Relaxed structures: amorphous As27Ge18Si15S40

A learned potential made each cell by melting and quenching, and set its density. DFT then relaxed only the atoms.

A cell of the glass (As22Ge14S32Si12), relaxed in r2SCAN-D3:
80
Lattice="13.0118 0 0 0 13.0118 0 0 0 13.0118" pbc="T T T"
As 1.976 9.726 0.395
S 0.197 2.719 0.615
Ge 11.588 6.443 0.574
Ge 5.089 1.808 0.732
As 2.758 5.967 0.916
As 11.274 8.888 0.907
S 3.163 0.54 1.355
Si 11.531 12.749 1.604
S 10.214 1.413 1.837
Si 1.418 1.551 1.891
As 0.641 6.403 2.018
S 9.818 6.094 2.122
As 6.166 7.66 2.066
As 3.974 8.855 2.133
As 0.452 8.903 2.19
S 5.313 3.462 2.521
S 10.397 11.335 2.773
S 0.285 12.971 2.792
As 4.933 10.897 3.217
S 1.929 3.059 3.389
As 7.073 9.587 3.42
Si 9.631 0.184 3.479
S 7.562 0.276 3.925
Si 4.027 2.837 4.008
Si 10.711 5.977 4.027
S 11.725 4.14 4.212
As 3.203 7.67 4.193
As 5.497 6.61 4.268
Ge 0.832 5.095 4.408
S 11.924 7.653 4.726
S 4.16 0.894 4.891
Si 4.31 9.567 5.107
S 10.451 0.714 5.402
S 9.187 6.225 5.588
As 6.393 8.554 5.624
Si 8.368 1.031 5.778
S 3.968 3.976 5.82
S 7.847 3.045 6.012
Si 3.322 2.011 6.528
Si 10.691 7.58 6.494
S 3.091 10.615 6.523
S 1.283 1.776 6.794
Ge 9.874 3.864 6.869
S 9.667 9.416 6.972
S 12.84 11.582 7.312
S 7.589 12.736 7.296
As 2.32 8.825 7.761
S 11.74 6.638 8.032
Ge 10.867 10.952 8.209
S 4.16 1.503 8.437
Ge 5.67 3.44 8.762
Si 0.808 10.412 8.815
S 10.255 1.779 8.879
S 8.713 4.875 8.865
Ge 9.143 12.798 8.905
As 2.211 4.472 8.989
Ge 1.805 1.911 9.166
As 5.956 10.462 9.226
Ge 10.009 6.783 9.675
Ge 3.669 9.623 9.682
S 12.006 9.81 9.9
Si 8.925 3.085 10.067
S 2.174 11.296 10.209
S 7.032 2.253 10.392
As 4.175 4.592 10.528
As 7.141 8.814 10.673
Ge 0.674 4.937 10.808
S 0.66 7.241 11.02
S 4.081 8.031 11.22
As 5.921 12.047 11.163
As 8.336 12.524 11.241
Ge 11.238 5.238 11.328
As 8.887 10.172 11.724
As 3.609 2.598 11.809
S 9.869 3.522 11.911
Si 2.29 7.646 12.301
Ge 12.672 10.18 12.372
S 11.848 12.334 12.562
Ge 1.866 3.962 12.702
As 6.617 10.127 12.687

A cell of the glass (As22Ge15S33Si12), relaxed in r2SCAN-D3:
82
Lattice="13.1208 0 0 0 13.1208 0 0 0 13.1208" pbc="T T T"
As 4.613 3.095 0.114
Ge 10.542 10.338 0.103
As 5.441 6.669 0.162
Ge 0.146 3.842 0.375
As 6.646 4.491 0.44
S 0.458 11.925 0.544
Ge 11.313 12.658 1.129
S 8.71 9.683 1.4
S 3.304 10.495 1.828
As 11.829 7.559 2.025
As 10.243 5.649 2.153
As 1.028 6.607 2.223
Ge 2.143 12.493 2.389
As 4.179 3.788 2.5
As 4.763 6.195 2.512
Ge 5.564 11.105 2.532
S 5.171 0.313 2.694
As 0.792 4.266 2.737
As 6.548 4.503 2.895
Si 9.324 10.587 3.2
S 8.625 12.649 3.368
S 11.435 10.707 3.517
Si 11.766 4.622 3.671
S 11.938 0.964 4.057
Ge 2.986 9.653 4.126
S 1.327 11.198 4.388
Si 4.781 0.029 4.736
Ge 1.005 7.386 4.696
Si 10.009 0.322 4.799
Si 11.336 2.773 5.035
S 8.861 9.453 4.967
S 4.926 11.016 4.976
S 11.747 6.176 5.227
S 3.065 1.217 5.276
S 9.3 2.236 5.447
Si 10.729 10.372 5.535
S 1.877 5.469 5.818
S 6.135 0.794 6.192
S 10.316 12.234 6.528
Si 4.455 2.021 6.683
S 5.206 4.035 6.721
Si 13.089 5.18 6.688
S 12.094 9.315 6.68
S 12.504 3.118 6.827
Ge 0.763 10.942 6.848
S 2.199 9.036 7.101
As 7.742 6.389 8.131
As 9.562 8.088 8.373
S 3.543 11.929 8.446
S 5.251 8.809 8.517
S 3.464 1.97 8.573
As 9.343 4.497 8.554
As 0.003 6.392 8.747
Si 3.363 9.814 8.666
Ge 4.67 3.811 8.911
As 6.668 12.366 9.481
Ge 10.785 6.27 9.602
As 3.449 5.69 9.853
Ge 6.533 10.005 9.941
As 1.22 4.582 10.008
S 6.333 2.864 10.157
S 6.882 6.238 10.31
S 0.666 12.984 10.332
Si 7.881 4.338 10.383
As 8.638 8.846 10.518
Ge 2.623 11.945 10.479
S 2.382 9.723 10.586
S 9.767 10.768 11.047
Ge 8.592 13.042 10.989
Si 5.799 12.169 11.666
Ge 10.092 6.887 11.962
S 5.653 10.061 12.012
S 3.833 13.021 12.004
Si 0.307 0.507 12.332
Ge 3.648 5.203 12.263
As 1.204 5.766 12.251
S 11.412 1.059 12.403
As 8.642 3.429 12.488
As 11.95 8.296 12.798
S 7.192 0.002 12.917
S 1.571 2.107 12.937
As 10.729 4.745 13.04

A cell of the glass (As22Ge15S32Si12), relaxed in r2SCAN-D3:
81
Lattice="13.0645 0 0 0 13.0645 0 0 0 13.0645" pbc="T T T"
As 10.121 5.418 0.114
Ge 6.18 8.441 0.179
S 3.795 12.895 0.187
S 6.189 4.536 0.837
Ge 12.479 5.768 1.075
S 3.081 3.095 1.382
Ge 1.788 7.928 1.357
As 9.609 8.48 1.534
As 7.039 1.068 1.724
As 1.677 10.463 1.723
As 8.73 6.218 2.063
Si 4.854 3.825 2.349
As 11.865 7.735 2.529
Ge 5.104 9.023 2.539
As 12.376 10.808 2.516
S 5.482 11.355 2.499
As 8.978 2.328 2.662
S 9.179 11.466 2.835
S 4.246 5.63 3.315
As 12.522 0.125 3.435
As 5.606 1.918 3.584
Si 7.234 10.951 3.553
Si 10.419 6.347 3.714
Ge 10.012 0.295 3.8
Ge 1.791 5.443 3.922
S 7.11 8.876 3.912
As 2.222 9.691 4.023
S 11.013 4.465 4.597
As 2.691 12.07 4.625
As 7.642 2.844 4.69
As 12.877 9.965 4.787
S 1.67 3.277 4.933
S 6.886 12.147 5.379
S 10.026 7.407 5.599
As 0.364 12.287 5.576
Ge 4.933 6.011 5.715
Ge 8.49 0.7 5.775
S 2.516 6.298 6.161
Si 2.674 4.185 6.513
Si 10.558 5.469 6.45
S 4.743 3.852 6.665
Ge 6.248 10.297 6.84
As 3.799 11.392 6.812
Ge 7.921 6.941 7.042
S 2.419 9.674 7.212
S 11.849 2.146 7.287
S 12.405 5.776 7.515
S 8.988 4.784 7.592
S 10.385 11.654 7.821
Si 8.805 13.05 8.104
Si 12.707 3.831 8.276
S 1.79 3.557 8.403
S 8.888 8.344 8.523
As 3.157 12.877 8.748
As 6.927 11.732 8.827
Si 3.093 9.288 9.176
Si 11.286 1.679 9.329
S 5.116 8.547 9.336
S 9.16 1.546 9.52
As 5.386 0.368 9.753
S 2.073 7.555 9.827
S 12.268 9.663 9.884
Si 11.105 11.394 9.861
S 12.345 0.078 10.234
S 11.975 3.488 10.25
S 4.632 5.187 10.371
As 2.611 11.177 10.503
Si 4.037 7.174 10.633
Ge 7.922 7.675 10.658
Ge 7.802 10.229 10.674
Ge 2.462 4.42 10.814
S 2.989 2.165 10.974
S 9.6 11.49 11.378
Si 4.629 11.957 11.522
As 9.976 7.715 12.276
Ge 12.043 9.259 12.254
S 6.297 10.853 12.352
S 0.376 7.326 12.569
S 4.001 7.87 12.648
Ge 4.156 1.987 12.828
As 6.559 2.595 12.871

A cell of the glass (As22Ge14S32Si12), relaxed in r2SCAN-D3:
80
Lattice="13.0118 0 0 0 13.0118 0 0 0 13.0118" pbc="T T T"
S 0.921 7.773 0.015
S 0.502 4.315 0.097
As 3.867 10.19 0.07
Si 1.86 5.925 0.324
As 7.283 9.164 0.344
S 0.426 10.84 0.32
As 1.318 1.35 0.668
Ge 9.796 4.207 0.67
As 5.23 12.099 0.705
As 10.705 0.504 0.852
S 6.194 4.909 0.872
Ge 4.531 6.446 0.967
Ge 10.533 8.976 1.35
As 7.548 11.35 1.445
As 5.177 8.774 1.588
Ge 11.998 5.018 1.748
As 8.568 7.613 1.772
Ge 12.544 7.581 1.78
S 2.873 5.642 2.205
S 8.639 2.811 2.271
As 1.321 10.986 2.396
Ge 6.26 2.953 2.615
Ge 3.963 10.962 2.583
S 10.834 10.809 2.682
As 1.2 8.654 3.256
S 12.886 3.853 3.498
Si 8.783 3.732 4.231
S 9.995 5.469 4.372
S 6.752 4.06 4.64
S 7.949 10.031 4.608
Si 10.053 10.274 4.584
Si 11.436 3.981 5.069
S 10.009 2.391 5.329
S 10.974 8.501 5.307
Si 0.056 8.941 5.318
S 7.21 0.46 5.398
S 10.29 11.931 5.878
Si 8.153 11.701 5.974
S 0.774 10.743 6.189
Ge 5.114 0.698 6.459
As 1.167 7.226 6.498
S 5.904 8.247 6.61
S 4.483 11.427 6.606
S 12.541 4.154 6.846
As 2.209 9.363 7.394
Si 5.805 10.148 7.623
As 4.694 4.333 7.936
S 7.71 11.035 7.954
Ge 11.303 2.752 8.313
As 1.914 1.253 8.523
Si 0.096 7.495 8.581
Si 5.547 7.496 8.573
S 3.797 6.278 8.693
S 10.988 7.63 8.712
As 7.73 2.352 8.86
As 5.714 0.907 8.999
Ge 3.855 2.496 9.314
S 7.274 6.467 9.337
S 1.109 9.185 9.379
Ge 6.514 4.364 9.57
S 10.152 4.353 9.641
S 5.208 9.368 9.562
S 0.419 5.781 9.845
As 0.202 2.181 10.027
Si 11.325 6.03 10.089
As 2.183 12.463 10.199
As 12.763 12.77 10.424
S 8.745 12.47 10.839
Ge 8.52 1.684 11.12
As 3.311 3.114 11.655
Ge 5.708 3.663 11.902
S 3.522 6.239 11.987
S 10.939 6.648 12.091
As 3.061 0.735 12.221
As 10.651 2.355 12.205
S 10.235 9.997 12.341
S 6.779 1.825 12.565
Ge 8.681 6.216 12.582
Si 9.272 11.884 12.81
Si 12.741 12.838 12.818

A cell of the glass (As22Ge15S33Si12), relaxed in r2SCAN-D3:
82
Lattice="13.1208 0 0 0 13.1208 0 0 0 13.1208" pbc="T T T"
S 9.349 10.922 0.257
S 3.898 12.237 0.298
Si 11.334 11.648 0.481
As 3.773 6.633 0.64
Ge 10.472 2.667 0.721
As 11.328 4.995 0.875
As 0.503 4.077 1.143
Ge 1.64 11.706 1.146
As 0.886 0.955 1.293
Ge 1.742 6.057 1.857
S 6.829 9.514 1.863
Ge 12.155 8.824 1.966
Si 8.889 10.005 2.126
As 3.84 4.857 2.387
As 12.46 11.163 2.434
S 10.017 8.291 2.634
As 10.609 2.167 3.133
S 2.629 10.593 3.112
S 5.463 12.744 3.182
As 11.202 4.591 3.405
As 0.328 7.29 3.393
Si 6.642 10.966 3.418
As 8.253 2.671 3.666
S 8.677 11.498 3.671
As 8.776 5.134 3.819
Si 4.144 11.548 4.333
S 1.254 1.741 4.581
Ge 1.823 8.804 4.784
S 5.516 10.04 4.984
S 5.001 6.006 5.525
S 13.076 9.951 5.653
S 4.437 2.55 5.82
S 1.777 5.073 5.945
S 11.7 0.046 5.98
Si 2.723 1.278 6.049
S 3.362 12.353 6.144
As 8.147 2.328 6.154
S 11.655 6.69 6.217
Si 0 1.59 6.304
Ge 8.578 4.771 6.292
S 9.761 9.618 6.324
Si 3.784 4.503 6.422
Si 11.687 8.768 6.699
Ge 10.327 1.549 6.938
S 11.865 3.208 6.868
Ge 6.728 6.318 6.976
Ge 8.547 8.043 7.345
S 1.542 1.414 7.808
As 10.095 6.112 7.772
Si 1.941 5.802 7.96
S 6.713 12.885 7.996
S 2.206 7.921 8.144
As 5.427 9.245 8.371
S 3.653 4.651 8.552
S 10.129 0.472 8.903
S 11.831 8.983 8.856
S 0.236 5.503 9.157
As 5.924 7.01 9.281
Si 8.09 0.684 9.361
Ge 0.431 7.732 9.519
As 7.593 8.809 9.457
S 7.515 2.761 9.566
Ge 5.836 12.318 9.999
As 2.42 11.254 10.158
S 4.576 0.994 10.445
S 10.828 3.519 10.627
As 4.681 10.214 10.568
Ge 10.569 5.812 10.714
S 12.831 0.823 11.018
Si 8.774 3.524 11.137
S 7.751 12.646 11.109
S 8.337 5.59 11.272
Si 3.198 13.022 11.594
S 12.145 10.581 11.833
As 0.98 7.804 11.919
Ge 1.554 1.512 12.139
As 1.613 3.992 12.084
Ge 1.355 10.267 12.148
As 11.784 8.381 12.621
S 8.391 2.502 12.981
Ge 11.914 0.802 13.07
As 3.882 4.28 13.106

A cell of the glass (As22Ge15S33Si13), relaxed in r2SCAN-D3:
83
Lattice="13.1706 0 0 0 13.1706 0 0 0 13.1706" pbc="T T T"
S 8.49 11.801 0.079
As 12.599 3.183 0.24
Si 8.439 3.876 0.35
As 4.178 6.437 0.364
Ge 1.664 4.058 0.53
S 9.638 8.5 0.534
Si 8.043 9.856 0.849
Ge 1.162 9.675 1.16
S 12.281 10.689 1.152
S 6.529 3.521 1.328
S 5.466 13.116 1.357
As 1.974 6.279 1.474
As 4.692 8.493 1.631
As 1.03 0.603 1.778
S 9.823 4.375 1.814
Si 7.399 12.34 1.825
Si 11.076 9.109 1.97
As 2.619 2.506 2.248
S 12.142 7.343 2.518
Ge 6.252 1.645 2.555
As 12.469 2.243 2.567
S 7.392 10.446 2.815
S 8.258 0.744 2.99
S 7.77 6.841 3.022
S 4.701 5.145 3.264
Si 5.711 7.079 3.328
Ge 8.051 4.531 3.353
S 10.322 9.694 3.886
Ge 0.925 10.092 3.996
As 4.572 2.346 4.226
As 1.149 3.019 4.154
S 0.064 12.176 4.389
Ge 12.2 8.551 4.46
As 1.454 5.569 4.672
Si 3.796 5.637 5.162
S 4.083 0.386 5.305
As 4.81 7.819 5.445
Ge 10.949 4.985 5.452
As 6.314 2.988 6.092
S 7.341 12.646 6.144
S 1.764 10.056 6.189
Ge 11.904 7.103 6.448
Si 0.442 11.689 6.407
As 8.649 5.479 6.626
Si 5.691 0.8 6.658
Ge 6.33 6.474 6.918
As 1.03 6.437 6.965
S 11.892 3.557 7.13
As 4.761 4.58 7.119
Ge 9.658 9.988 7.145
S 11.539 11.638 7.287
Ge 8.44 3.137 7.6
S 5.367 10.145 7.771
S 1.092 13.068 7.868
Si 6.658 11.807 7.952
Si 0.276 4.555 8.159
As 10.996 8.286 8.457
S 2.033 3.38 8.576
S 5.51 0.265 8.725
Ge 9.189 6.665 8.666
Si 12.511 12.558 9.073
S 8.284 10.972 9.156
As 6.826 7.031 9.324
S 6.975 3.585 9.4
Ge 6.504 9.44 9.581
S 11.467 1.008 9.831
S 3.197 6.589 9.838
S 10.115 5.065 9.968
Si 2.11 4.759 10.237
S 0.033 5.233 10.241
S 12.814 11.255 10.657
Si 8.418 4.139 10.808
As 3.154 10.048 11.19
As 5.557 10.492 11.634
Ge 2.916 7.663 11.819
S 3.009 3.767 11.886
Ge 11.562 12.907 11.904
S 9.091 2.504 12.049
S 7.654 5.445 12.311
As 0.513 1.104 12.6
As 0.746 7.606 12.961
As 6.362 8.579 12.966
S 2.497 11.071 13.124
